Relaxed surfaces of OTl2 (R-3m)

Miller indices refer to the conventional cell with roughly a = 3.5 Å, c = 37.3 Å. A slab's termination, or an adsorbate's site, needn't be the most stable one. Unless it was free, the lattice is the bulk crystal's, which may come from another functional.

A (0001) slab (2 O and 4 Tl atoms), relaxed in r2SCAN+rVV10 with the first 2 atoms held:
6
Lattice="3.5711 0 0 -1.7855 3.0926 0 0 0 23.8479" pbc="T T F"
Tl 0 2.062 10.218
Tl 0 0 13.625
Tl 0 0 7.245
O 1.786 1.031 8.735
O 0 2.062 15.111
Tl 1.786 1.031 16.6

A (10-14) slab (10 O and 20 Tl atoms), relaxed in r2SCAN+rVV10:
30
Lattice="3.5711 0 0 0 13.4994 0 0 0 29.0644" pbc="T T F"
Tl 0 0.108 7.254
Tl 0 3.832 8.329
O 1.786 12.981 8.782
O 1.786 5.291 9.103
Tl 0 7.137 9.239
Tl 0 11.603 10.01
Tl 1.786 1.303 10.304
Tl 1.786 4.889 11.473
O 0 0.109 11.594
O 0 6.699 11.703
Tl 1.786 8.418 12.098
Tl 1.786 12.44 12.981
Tl 0 2.108 13.183
Tl 0 5.946 14.159
O 1.786 0.945 14.532
O 1.786 7.694 14.532
Tl 0 9.442 14.906
Tl 0 13.28 15.882
Tl 1.786 2.949 16.084
Tl 1.786 6.971 16.967
O 0 8.69 17.361
O 0 1.781 17.47
Tl 1.786 10.5 17.591
Tl 1.786 0.587 18.761
Tl 0 3.786 19.054
Tl 0 8.252 19.826
O 1.786 10.097 19.961
O 1.786 2.407 20.282
Tl 0 11.557 20.735
Tl 0 1.782 21.811

A (1 0 -1 10) slab (10 O and 20 Tl atoms), relaxed in r2SCAN+rVV10 with the first 12 atoms held:
30
Lattice="3.5711 0 0 0 16.4773 0 0 0 28.3529" pbc="T T F"
Tl 0 15.075 12.025
Tl 1.786 12.075 13.109
Tl 1.786 8.128 13.632
O 0 6.304 13.774
O 1.786 14.542 13.774
Tl 1.786 4.48 13.915
Tl 1.786 0.532 14.438
Tl 0 14.01 15.522
Tl 0 10.063 16.045
O 0 0 16.186
O 1.786 8.239 16.186
Tl 0 6.414 16.328
Tl 0 10.542 7.533
O 1.786 10.776 9.146
Tl 1.786 13.152 9.678
Tl 0 10.136 10.85
Tl 0 2.742 11.195
Tl 0 6.173 11.239
O 0 12.643 11.419
O 1.786 4.376 11.527
Tl 0 2.436 16.949
Tl 1.786 15.843 17.848
Tl 1.786 12.023 18.107
O 0 10.219 18.539
O 1.786 1.604 18.61
Tl 1.786 8.435 18.716
Tl 0 1.617 20.26
O 1.786 12.521 20.447
Tl 0 14.163 20.629
Tl 0 10.74 20.983

A (01-18) slab (10 O and 20 Tl atoms), relaxed in r2SCAN+rVV10 with the first 14 atoms held:
30
Lattice="3.5711 0 0 0 15.2723 0 0 0 29.1515" pbc="T T F"
Tl 1.786 1.672 11.54
Tl 0 8.749 12.406
Tl 0 5.096 12.511
O 1.786 6.922 12.459
O 1.786 14.559 12.459
Tl 1.786 12.173 13.378
Tl 0 0.002 14.143
Tl 1.786 7.079 15.009
Tl 1.786 3.426 15.114
O 0 5.252 15.062
O 0 12.889 15.062
Tl 0 10.503 15.981
Tl 1.786 13.604 16.746
Tl 0 5.409 17.612
Tl 0 8.966 7.435
Tl 0 12.418 7.556
O 1.786 10.801 7.81
Tl 1.786 0.695 8.29
O 0 0.747 9.949
Tl 1.786 6.852 9.917
O 0 8.641 9.916
Tl 1.786 10.496 10.176
Tl 0 13.819 10.843
O 1.786 3.588 17.505
O 1.786 11.282 17.601
Tl 0 1.999 18.017
Tl 1.786 8.851 18.446
Tl 0 11.986 19.275
O 0 9.689 20.073
Tl 1.786 9.663 21.698

A (0001) slab (4 O and 8 Tl atoms), relaxed in r2SCAN+rVV10 with the first 6 atoms held:
12
Lattice="3.5711 0 0 -1.7855 3.0926 0 0 0 36.7021" pbc="T T F"
Tl 0 0 13.625
O 0 2.062 15.136
Tl 1.786 1.031 16.648
Tl 0 2.062 20.054
O 0 0 21.563
Tl 1.786 1.031 23.072
Tl 0 0 7.327
O 1.786 1.031 8.819
Tl 0 2.062 10.302
Tl 0 2.062 26.394
O 1.786 1.031 27.881
Tl 0 0 29.371
